Relaxed structures from a DFT study of a Si dangling bond (backed by three O) near the interface of SiO2 on Si(001) (model 2)

They can include metastable forms and reference structures, such as a clean host or a free molecule. Learned potentials proposed many of the starting structures, and made any amorphous part.

A reaction's end (H9NO84Si167), relaxed in r2SCAN:
261
Lattice="12.1738 0 0 0 12.1738 0 0.0833 -0.0539 29.9199" pbc="T T T"
H 12.127 8.189 0.07
Si 9.07 6.954 0.217
Si 7.02 10.742 0.573
Si 4.105 5.242 0.667
O 7.849 7.928 0.68
Si 0.929 0.411 0.829
O 8.615 5.568 0.922
O 3.857 6.795 1.05
Si 10.063 3.01 1.123
Si 11.166 7.758 1.099
O 2.039 11.421 1.14
H 3.501 1.229 1.152
Si 4.886 1.757 1.24
Si 0.025 4.092 1.236
Si 10.907 11.646 1.276
O 2.986 9.099 1.879
Si 7.314 8.834 1.958
Si 6.138 0.057 2.227
Si 8.733 4.598 2.239
Si 1.133 2.332 2.311
Si 4.732 3.762 2.376
Si 3.538 7.647 2.407
Si 9.919 1.148 2.502
Si 12.056 6.069 2.468
Si 10.991 9.654 2.474
Si 2.51 10.561 2.451
Si 6.737 4.275 3.533
Si 5.582 7.995 3.506
Si 7.923 0.663 3.644
Si 9.03 9.187 3.627
Si 4.346 11.494 3.618
Si 2.955 3.006 3.687
Si 1.797 6.676 3.702
Si 10.273 5.464 3.823
Si 0.637 10.221 3.828
Si 11.647 1.811 3.887
Si 6.126 6.125 4.894
Si 3.676 1.163 4.976
Si 7.307 2.482 4.99
Si 9.639 7.351 5.047
Si 4.936 9.71 5.013
Si 8.489 10.993 5.018
Si 2.39 4.84 5.051
Si 0.051 12.103 5.131
Si 10.97 3.659 5.158
Si 1.224 8.429 5.165
Si 5.487 1.83 6.345
Si 4.29 5.478 6.304
Si 1.895 0.561 6.416
Si 9.111 3.035 6.422
Si 7.854 6.702 6.399
Si 11.502 7.887 6.428
Si 3.104 9.091 6.398
Si 6.702 10.357 6.4
Si 10.335 11.538 6.399
Si 0.616 4.272 6.483
Si 6.098 0.012 7.729
Si 4.881 3.658 7.709
Si 3.681 7.27 7.737
Si 9.74 1.193 7.752
Si 1.25 2.398 7.762
Si 8.498 4.874 7.757
Si 12.142 6.09 7.811
Si 7.279 8.529 7.76
Si 10.938 9.727 7.773
Si 2.487 10.918 7.766
Si 7.924 0.582 9.099
Si 11.585 1.778 9.107
Si 3.067 3.035 9.104
Si 6.688 4.248 9.116
Si 10.317 5.462 9.142
Si 1.835 6.714 9.108
Si 5.466 7.915 9.12
Si 9.109 9.117 9.113
Si 0.623 10.331 9.1
Si 4.296 11.572 9.109
Si 10.943 3.601 10.447
Si 2.442 4.873 10.438
Si 3.671 1.202 10.478
Si 7.293 2.388 10.451
Si 6.101 6.099 10.463
Si 9.727 7.315 10.478
Si 1.228 8.535 10.49
Si 4.875 9.756 10.474
Si 8.531 10.943 10.475
Si 12.199 12.132 10.492
Si 5.49 1.788 11.847
Si 9.121 2.959 11.798
Si 0.6 4.255 11.765
Si 4.272 5.481 11.794
Si 7.912 6.727 11.838
Si 11.548 7.937 11.835
Si 3.047 9.19 11.842
Si 6.701 10.363 11.823
Si 10.371 11.497 11.848
Si 1.861 0.565 11.854
Si 1.247 2.446 13.105
Si 4.911 3.657 13.148
Si 8.503 4.822 13.078
Si 12.126 6.072 13.113
Si 3.684 7.336 13.109
Si 9.721 1.129 13.183
Si 7.355 8.598 13.202
Si 6.038 12.121 13.239
Si 10.987 9.717 13.302
Si 2.432 10.944 13.326
Si 11.607 1.792 14.42
Si 10.276 5.424 14.446
Si 1.802 6.753 14.357
Si 3.08 3.047 14.454
Si 6.743 4.259 14.51
Si 5.513 7.948 14.474
Si 7.884 0.501 14.562
Si 9.146 9.157 14.682
Si 0.604 10.342 14.745
Si 4.268 11.504 14.721
Si 2.563 4.994 15.645
Si 10.979 3.593 15.748
Si 7.413 2.421 15.812
Si 6.355 6.201 15.789
Si 3.659 1.298 15.911
Si 9.407 7.107 15.854
Si 12.161 0.142 15.984
Si 1.151 8.349 15.967
Si 4.841 9.554 16.069
Si 8.501 10.974 16.127
O 7.869 6.653 16.411
Si 0.639 4.475 16.888
Si 4.231 6.043 17.001
Si 5.56 1.993 17.136
Si 11.485 7.266 17.126
Si 10.117 0.276 17.212
Si 9.353 2.602 17.155
Si 1.808 0.899 17.314
Si 3.204 8.22 17.28
Si 6.734 9.928 17.464
O 12.144 5.831 17.557
O 5.383 3.367 17.993
O 5.903 0.844 18.217
H 2.209 11.945 18.195
Si 1.505 3.006 18.445
O 9.097 3.381 18.601
Si 4.316 4.397 18.645
O 11.323 7.999 18.559
O 2.995 8.514 18.891
Si 6.037 11.579 18.919
O 2.958 3.564 18.952
O 9.984 10.168 19.109
Si 7.25 8.412 19.331
O 8.811 7.901 19.443
Si 10.564 11.659 19.352
O 6.254 7.12 19.489
Si 10.247 8.65 19.547
O 0.534 3.054 19.737
O 4.633 11.291 19.681
O 12.138 11.665 19.81
O 7.264 11.662 19.965
O 4.916 4.903 20.058
Si 8.929 3.218 20.21
O 7.959 1.972 20.518
Si 2.936 8.296 20.499
H 6.982 9.236 20.533
O 9.74 0.104 20.6
Si 5.387 6.336 20.634
O 2.398 -0.025 20.795
Si 8.168 0.422 20.911
O 10.38 2.95 20.855
O 1.43 7.907 20.948
O 8.258 4.492 20.967
O 4.054 7.207 20.972
O 10.965 8.69 20.985
Si 3.714 11.213 21
Si 11.955 2.809 21.13
Si 0.812 12.11 21.132
O 3.269 9.685 21.234
O 0.276 1.364 21.649
Si 12.185 7.933 21.735
O 11.69 6.401 21.837
O 6.314 5.974 21.924
O 0.15 3.873 22.274
Si 7.348 4.766 22.294
O 0.624 11.044 22.31
O 4.581 11.648 22.282
N 7.665 0.086 22.472
O 6.595 3.392 22.736
H 7.407 11.307 22.669
H 10.308 1.075 22.87
Si 12.009 5.292 22.955
H 10.159 1.752 23.124
O 0.108 8.678 23.182
H 8.085 0.506 23.28
O 8.249 5.19 23.582
Si 12.214 10.253 23.574
O 1.139 5.804 23.74
Si 4.619 -0.002 23.803
O 4.953 1.569 23.768
O 10.705 10.799 23.845
O 10.813 5.256 24.022
Si 6.108 2.634 24.084
O 3.159 11.91 24.454
Si 9.418 4.787 24.637
O 5.72 11.415 24.706
O 9.538 3.18 24.838
O 8.204 10.593 24.837
O 7.322 1.869 24.865
O 0.965 10.516 24.885
O 3.23 5.219 25.025
O 5.603 6.355 24.98
O 6.279 8.886 24.986
O 5.485 3.748 25.064
Si 9.716 11.087 25.096
Si 1.646 5.404 25.205
O 9.596 0.519 25.366
Si 6.716 10.378 25.416
Si 8.799 1.927 25.537
Si 4.739 5.091 25.505
Si 2.389 10.98 25.515
O 0.97 3.974 25.615
Si 6.023 7.602 25.914
O 3.297 9.699 25.913
O 9.195 5.509 26.071
O 1.281 6.613 26.225
O 10.312 10.148 26.261
O 2.909 2.452 26.566
O 0.446 1.548 26.822
Si 1.372 2.905 26.773
O 7.362 7.271 26.755
O 2.149 11.752 26.913
O 4.832 7.893 26.967
O 6.678 10.507 27.044
O 8.692 2.251 27.106
O 4.729 5.132 27.123
H 3.617 2.649 27.188
Si 8.274 6.05 27.285
Si 3.715 8.994 27.32
O 12.014 8.489 27.53
Si 1.088 7.42 27.618
Si 11.13 9.861 27.611
Si 0.896 0.23 27.688
O 7.311 4.828 27.765
O 12.003 11.204 27.878
O 2.413 8.293 27.97
O 5.471 2.903 28.09
O 1.131 3.685 28.152
Si 5.782 4.5 28.159
O 5.513 0.284 28.294
O 4.404 10.051 28.351
Si 5.824 10.855 28.406
O 9.268 0.147 28.525
O 9.157 6.609 28.527
Si 8.852 1.712 28.604
O 0.913 6.266 28.759
O 10.002 9.78 28.797
Si 5.859 1.665 29.076
O 1.26 0.755 29.18
Si 1.308 4.772 29.312
O 7.447 1.796 29.393
O 9.874 2.641 29.436
O 5.493 5.117 29.616
Si 9.383 11.087 29.614
O 2.883 4.704 29.753

A reaction's end (H9NO84Si167), relaxed in r2SCAN:
261
Lattice="12.1738 0 0 0 12.1738 0 0.0833 -0.0539 29.9199" pbc="T T T"
H 12.135 8.18 0.064
Si 9.075 6.948 0.198
O 7.86 7.939 0.647
Si 7.029 10.752 0.557
Si 4.111 5.243 0.666
Si 0.944 0.416 0.825
O 8.605 5.579 0.923
O 3.854 6.795 1.048
H 3.53 1.235 1.122
Si 10.062 3.009 1.1
Si 11.168 7.755 1.091
O 2.047 11.422 1.142
Si 4.914 1.765 1.227
Si 0.026 4.093 1.227
Si 10.915 11.654 1.265
Si 7.321 8.835 1.935
O 2.986 9.099 1.88
Si 6.146 0.058 2.222
Si 8.734 4.595 2.229
Si 1.136 2.336 2.308
Si 4.738 3.763 2.376
Si 3.539 7.647 2.407
Si 9.921 1.153 2.492
Si 12.056 6.068 2.464
Si 10.995 9.657 2.462
Si 2.514 10.562 2.454
Si 6.741 4.274 3.534
Si 5.588 7.996 3.497
Si 7.929 0.662 3.641
Si 9.033 9.186 3.616
Si 4.351 11.496 3.616
Si 2.959 3.007 3.685
Si 1.796 6.676 3.702
Si 10.273 5.459 3.819
Si 0.636 10.222 3.826
Si 11.648 1.813 3.882
Si 6.128 6.126 4.893
Si 3.676 1.162 4.976
Si 7.307 2.48 4.991
Si 9.638 7.35 5.041
Si 4.938 9.709 5.01
Si 8.49 10.99 5.015
Si 2.39 4.84 5.051
Si 0.048 12.104 5.13
Si 10.969 3.657 5.158
Si 1.22 8.429 5.165
Si 5.485 1.829 6.348
Si 4.29 5.479 6.305
Si 1.892 0.562 6.417
Si 9.109 3.034 6.425
Si 7.854 6.704 6.399
Si 11.499 7.886 6.428
Si 3.102 9.092 6.398
Si 6.702 10.357 6.4
Si 10.332 11.537 6.4
Si 0.615 4.271 6.484
Si 6.093 0.009 7.733
Si 4.878 3.659 7.712
Si 3.677 7.271 7.74
Si 9.734 1.191 7.757
Si 1.246 2.398 7.768
Si 8.495 4.874 7.76
Si 12.138 6.089 7.814
Si 7.277 8.529 7.763
Si 10.934 9.726 7.777
Si 2.482 10.917 7.77
Si 7.917 0.582 9.106
Si 11.579 1.777 9.112
Si 3.063 3.037 9.111
Si 6.683 4.248 9.12
Si 10.313 5.461 9.148
Si 1.83 6.714 9.114
Si 5.462 7.916 9.126
Si 9.105 9.118 9.119
Si 0.618 10.33 9.108
Si 4.29 11.57 9.116
Si 2.437 4.874 10.45
Si 3.664 1.203 10.486
Si 7.283 2.388 10.459
Si 10.936 3.599 10.455
Si 6.093 6.098 10.47
Si 9.72 7.315 10.483
Si 1.22 8.532 10.499
Si 4.867 9.755 10.484
Si 8.522 10.943 10.485
Si 12.19 12.132 10.502
Si 9.111 2.958 11.806
Si 0.593 4.252 11.776
Si 4.267 5.482 11.81
Si 7.904 6.728 11.843
Si 11.539 7.936 11.845
Si 6.691 10.366 11.836
Si 1.853 0.565 11.863
Si 5.48 1.791 11.861
Si 3.039 9.183 11.856
Si 10.358 11.502 11.862
Si 1.24 2.443 13.121
Si 8.491 4.823 13.082
Si 12.113 6.068 13.123
Si 3.678 7.333 13.134
Si 9.707 1.133 13.202
Si 4.898 3.658 13.169
Si 7.342 8.596 13.211
Si 10.973 9.717 13.311
Si 2.424 10.942 13.333
Si 6.031 12.126 13.256
Si 11.596 1.796 14.436
Si 1.79 6.737 14.373
Si 3.067 3.044 14.481
Si 6.737 4.264 14.523
Si 10.261 5.418 14.456
Si 5.508 7.956 14.503
Si 7.867 0.516 14.591
Si 9.128 9.159 14.691
Si 0.594 10.342 14.749
Si 4.255 11.505 14.733
Si 2.527 4.979 15.683
Si 7.398 2.442 15.847
Si 10.957 3.591 15.77
Si 6.339 6.199 15.811
Si 3.649 1.289 15.935
Si 9.389 7.106 15.856
Si 12.15 0.137 15.992
Si 1.144 8.349 15.966
Si 4.842 9.573 16.096
Si 8.487 10.976 16.144
O 7.855 6.655 16.433
Si 0.592 4.481 16.939
Si 4.205 6.029 17.026
Si 11.467 7.284 17.116
Si 10.112 0.258 17.226
Si 5.545 1.993 17.164
Si 9.351 2.581 17.188
Si 1.787 0.904 17.326
Si 3.199 8.225 17.279
Si 6.725 9.972 17.518
O 12.112 5.855 17.592
O 5.288 3.331 18.055
O 5.98 0.835 18.2
H 2.17 11.954 18.218
Si 1.429 2.985 18.494
O 11.292 8.081 18.517
O 9.164 3.331 18.65
Si 4.236 4.385 18.688
O 2.995 8.544 18.885
O 2.86 3.587 19.021
Si 6.012 11.625 19.014
O 9.909 10.196 19.22
Si 7.21 8.355 19.274
O 6.251 7.035 19.423
Si 10.534 11.689 19.393
O 8.788 7.909 19.471
Si 10.227 8.662 19.554
O 4.517 11.374 19.614
O 0.438 2.894 19.773
O 12.115 11.674 19.833
O 4.832 4.903 20.1
Si 8.88 3.117 20.247
O 7.032 11.724 20.246
O 7.928 1.861 20.464
Si 2.948 8.335 20.492
H 6.842 9.146 20.476
O 9.748 0.176 20.628
Si 5.375 6.33 20.619
O 2.347 0.036 20.847
O 8.192 4.432 20.932
O 1.448 7.917 20.94
O 10.303 2.927 21.005
O 4.091 7.272 20.962
O 10.965 8.651 20.987
Si 3.671 11.272 20.98
Si 8.173 0.33 21.132
Si 11.881 2.745 21.201
O 3.251 9.736 21.222
H 8.384 9.92 21.217
Si 0.763 12.105 21.176
Si 12.204 7.9 21.72
O 0.163 1.302 21.776
O 11.732 6.362 21.796
O 6.314 5.983 21.902
N 8.439 10.609 21.955
O 4.59 11.701 22.236
O 0.173 3.842 22.28
Si 7.334 4.758 22.271
O 0.626 10.969 22.299
H 9.326 10.492 22.435
H 7.919 0.711 22.535
H 7.704 10.38 22.613
O 6.569 3.407 22.759
Si 12.028 5.27 22.937
O 0.114 8.618 23.185
O 8.258 5.212 23.536
Si 0.065 10.192 23.577
O 1.156 5.788 23.725
Si 4.619 0.001 23.774
O 4.963 1.568 23.779
O 10.717 10.728 23.838
O 10.823 5.281 23.998
Si 6.114 2.638 24.106
O 3.166 11.889 24.429
Si 9.424 4.782 24.582
O 5.748 11.394 24.622
O 9.546 3.169 24.716
O 7.324 1.854 24.868
O 0.983 10.478 24.883
O 8.231 10.635 24.852
O 3.241 5.222 25.025
O 5.614 6.36 24.966
O 6.339 8.887 24.971
O 5.491 3.745 25.098
Si 9.752 11.107 25.095
Si 1.655 5.397 25.195
O 9.681 0.546 25.257
Si 6.732 10.395 25.398
Si 8.836 1.924 25.451
Si 4.75 5.101 25.508
Si 2.406 10.965 25.505
O 0.983 3.966 25.607
Si 6.06 7.602 25.897
O 3.329 9.696 25.902
O 9.194 5.456 26.043
O 1.28 6.608 26.21
O 10.347 10.188 26.271
O 2.92 2.445 26.568
O 7.397 7.25 26.73
O 0.462 1.542 26.823
Si 1.384 2.902 26.77
O 2.165 11.748 26.895
O 8.79 2.243 27.032
O 4.88 7.913 26.956
O 6.659 10.539 27.02
O 4.737 5.167 27.125
H 3.633 2.656 27.181
Si 8.292 6.017 27.265
Si 3.741 8.989 27.31
O 12.035 8.492 27.523
Si 1.104 7.415 27.605
Si 11.158 9.867 27.62
Si 0.924 0.229 27.689
O 7.315 4.812 27.758
O 2.44 8.277 27.945
O 12.04 11.199 27.9
O 5.44 2.918 28.082
O 1.138 3.687 28.145
Si 5.781 4.511 28.156
O 5.487 0.295 28.285
O 4.408 10.05 28.35
Si 5.819 10.87 28.397
O 9.287 0.144 28.491
Si 8.884 1.716 28.54
O 9.173 6.578 28.511
O 0.929 6.267 28.75
O 10.019 9.781 28.793
Si 5.864 1.678 29.05
O 1.296 0.759 29.177
O 7.461 1.809 29.296
Si 1.318 4.772 29.307
O 9.884 2.637 29.41
O 5.502 5.124 29.616
Si 9.395 11.098 29.597
O 2.892 4.7 29.748

A reaction's end (H9NO84Si167), relaxed in r2SCAN:
261
Lattice="12.1738 0 0 0 12.1738 0 0.0833 -0.0539 29.9199" pbc="T T T"
H 12.118 8.18 0.055
Si 9.064 6.948 0.209
Si 7.023 10.746 0.545
Si 4.103 5.247 0.667
O 7.848 7.933 0.66
Si 0.931 0.408 0.818
O 8.599 5.574 0.929
H 3.523 1.231 1.119
Si 10.057 3.007 1.094
O 3.861 6.799 1.055
Si 11.16 7.754 1.091
O 2.041 11.421 1.14
Si 4.908 1.759 1.221
Si 0.019 4.094 1.22
Si 10.905 11.643 1.26
Si 7.312 8.839 1.941
O 2.983 9.099 1.882
Si 6.143 0.053 2.215
Si 8.73 4.59 2.233
Si 1.13 2.333 2.298
Si 4.734 3.759 2.37
Si 3.537 7.649 2.412
Si 9.917 1.148 2.484
Si 12.052 6.066 2.462
Si 10.99 9.653 2.465
Si 2.509 10.563 2.453
Si 6.735 4.272 3.535
Si 5.584 7.998 3.506
Si 7.926 0.66 3.637
Si 9.028 9.186 3.62
Si 4.348 11.495 3.615
Si 2.954 3.004 3.68
Si 1.793 6.675 3.702
Si 10.271 5.457 3.82
Si 0.633 10.221 3.827
Si 11.644 1.811 3.876
Si 6.126 6.125 4.896
Si 3.674 1.163 4.976
Si 7.305 2.477 4.991
Si 9.636 7.348 5.044
Si 4.935 9.712 5.016
Si 8.488 10.991 5.017
Si 2.388 4.838 5.05
Si 0.046 12.104 5.129
Si 10.969 3.654 5.158
Si 1.219 8.429 5.167
Si 4.288 5.478 6.308
Si 1.891 0.561 6.418
Si 5.484 1.828 6.35
Si 9.109 3.033 6.426
Si 7.853 6.702 6.404
Si 11.498 7.886 6.432
Si 3.1 9.092 6.403
Si 6.701 10.358 6.405
Si 10.332 11.538 6.403
Si 0.614 4.269 6.485
Si 6.093 0.01 7.739
Si 4.879 3.658 7.716
Si 3.677 7.27 7.746
Si 9.736 1.192 7.761
Si 1.248 2.397 7.77
Si 8.498 4.872 7.764
Si 12.14 6.088 7.817
Si 7.277 8.529 7.768
Si 10.935 9.726 7.781
Si 2.481 10.918 7.774
Si 7.918 0.582 9.112
Si 11.582 1.777 9.117
Si 3.065 3.036 9.115
Si 6.686 4.248 9.125
Si 1.83 6.713 9.121
Si 5.462 7.916 9.132
Si 9.106 9.118 9.125
Si 0.619 10.331 9.114
Si 4.29 11.57 9.121
Si 10.316 5.46 9.154
Si 3.666 1.202 10.492
Si 7.287 2.388 10.466
Si 10.942 3.597 10.463
Si 2.44 4.872 10.456
Si 6.098 6.098 10.475
Si 9.724 7.315 10.491
Si 1.223 8.534 10.505
Si 4.869 9.756 10.492
Si 8.525 10.944 10.492
Si 12.193 12.133 10.51
Si 9.116 2.959 11.813
Si 0.599 4.248 11.787
Si 4.272 5.48 11.814
Si 6.695 10.367 11.844
Si 1.857 0.565 11.873
Si 5.483 1.79 11.867
Si 7.909 6.729 11.852
Si 11.543 7.938 11.853
Si 3.042 9.185 11.866
Si 10.362 11.502 11.871
Si 1.246 2.439 13.139
Si 8.499 4.823 13.092
Si 12.122 6.069 13.128
Si 3.688 7.333 13.137
Si 9.71 1.135 13.211
Si 4.9 3.656 13.175
Si 7.351 8.599 13.22
Si 10.978 9.72 13.324
Si 2.428 10.944 13.348
Si 6.033 12.126 13.265
Si 1.803 6.736 14.374
Si 11.597 1.794 14.452
Si 3.078 3.037 14.499
Si 6.738 4.264 14.526
Si 10.27 5.427 14.462
Si 5.516 7.957 14.509
Si 7.87 0.516 14.6
Si 9.134 9.165 14.707
Si 4.264 11.499 14.748
Si 0.597 10.346 14.766
Si 2.539 4.981 15.69
Si 10.969 3.602 15.775
Si 6.352 6.2 15.812
Si 7.396 2.442 15.852
Si 9.402 7.111 15.87
Si 12.144 0.142 16.021
Si 3.662 1.281 15.959
Si 1.162 8.346 15.966
Si 4.86 9.569 16.112
Si 8.482 10.983 16.161
O 7.869 6.646 16.43
Si 0.604 4.488 16.951
Si 4.223 6.029 17.027
Si 11.489 7.293 17.122
Si 5.561 1.981 17.196
Si 9.349 2.607 17.184
Si 10.095 0.277 17.256
Si 1.791 0.909 17.343
Si 3.214 8.221 17.287
Si 6.748 9.938 17.542
O 12.12 5.858 17.605
O 5.309 3.322 18.084
O 6.02 0.834 18.244
H 2.159 11.956 18.237
Si 1.451 2.998 18.506
O 11.349 8.121 18.505
O 9.138 3.385 18.641
Si 4.262 4.396 18.696
O 3.009 8.527 18.895
O 2.881 3.603 19.032
Si 6.02 11.593 19.012
O 9.888 10.175 19.194
O 8.857 7.84 19.37
Si 7.3 8.374 19.357
Si 10.48 11.663 19.419
O 6.292 7.089 19.515
Si 10.249 8.652 19.542
O 4.527 11.367 19.62
O 0.466 2.918 19.793
O 12.053 11.684 19.871
O 4.864 4.931 20.097
Si 8.899 3.212 20.238
O 7.059 11.697 20.259
O 7.884 1.983 20.482
Si 2.957 8.326 20.503
H 7.051 9.232 20.527
O 9.641 0.078 20.68
Si 5.391 6.35 20.659
O 2.326 0.031 20.809
Si 8.105 0.477 21.025
O 10.305 2.885 20.963
O 8.239 4.499 20.978
O 4.099 7.277 20.997
O 1.47 7.877 20.953
O 11.022 8.676 20.954
Si 3.653 11.273 20.971
Si 11.889 2.747 21.203
O 3.234 9.74 21.219
Si 0.75 12.104 21.184
Si 12.218 7.902 21.714
O 0.162 1.308 21.785
O 11.703 6.373 21.804
O 6.281 5.956 21.963
O 4.555 11.727 22.227
O 0.124 3.849 22.294
Si 7.33 4.763 22.307
O 0.653 10.975 22.312
H 7.907 0.372 22.473
N 8.57 8.175 22.56
O 6.596 3.375 22.742
H 9.198 7.398 22.722
H 9.087 9.015 22.79
Si 12.004 5.284 22.947
H 7.821 8.094 23.237
O 0.124 8.616 23.179
O 8.231 5.195 23.593
Si 12.222 10.19 23.567
O 1.142 5.789 23.722
Si 4.588 0.003 23.772
O 4.955 1.568 23.778
O 10.698 10.714 23.791
O 10.797 5.302 24.005
Si 6.117 2.627 24.099
O 3.13 11.899 24.418
Si 9.419 4.772 24.617
O 5.698 11.386 24.628
O 9.559 3.16 24.727
O 7.334 1.837 24.838
O 8.199 10.643 24.776
O 0.952 10.479 24.887
O 3.236 5.203 25.005
O 5.6 6.36 24.962
O 6.325 8.873 24.962
Si 9.724 11.086 25.032
O 5.506 3.748 25.079
O 9.676 0.528 25.232
Si 1.653 5.399 25.189
Si 8.84 1.904 25.443
Si 6.719 10.392 25.358
Si 4.744 5.093 25.495
Si 2.379 10.967 25.496
O 0.969 3.975 25.607
Si 6.041 7.598 25.9
O 3.307 9.7 25.887
O 9.199 5.446 26.075
O 1.292 6.617 26.2
O 10.299 10.169 26.229
O 2.913 2.455 26.544
O 7.378 7.239 26.731
O 0.449 1.552 26.814
Si 1.377 2.906 26.763
O 4.854 7.91 26.948
O 2.147 11.75 26.888
O 8.777 2.225 27.023
O 6.665 10.534 26.987
O 4.727 5.156 27.113
H 3.622 2.632 27.172
Si 8.277 6.014 27.279
Si 3.723 8.998 27.297
O 12.015 8.496 27.494
Si 1.091 7.426 27.591
Si 11.124 9.867 27.575
Si 0.897 0.228 27.672
O 7.302 4.803 27.763
O 12 11.205 27.85
O 2.42 8.295 27.941
O 5.424 2.912 28.078
O 1.147 3.686 28.144
Si 5.765 4.504 28.151
O 5.5 0.293 28.266
O 4.408 10.059 28.325
Si 5.826 10.866 28.366
O 9.277 0.145 28.495
Si 8.875 1.715 28.537
O 9.154 6.582 28.522
O 0.913 6.272 28.732
O 10.001 9.78 28.765
Si 5.859 1.673 29.044
O 1.266 0.742 29.166
O 7.454 1.819 29.294
Si 1.307 4.781 29.299
O 9.876 2.641 29.402
O 5.487 5.124 29.608
Si 9.388 11.088 29.586
O 2.878 4.719 29.753
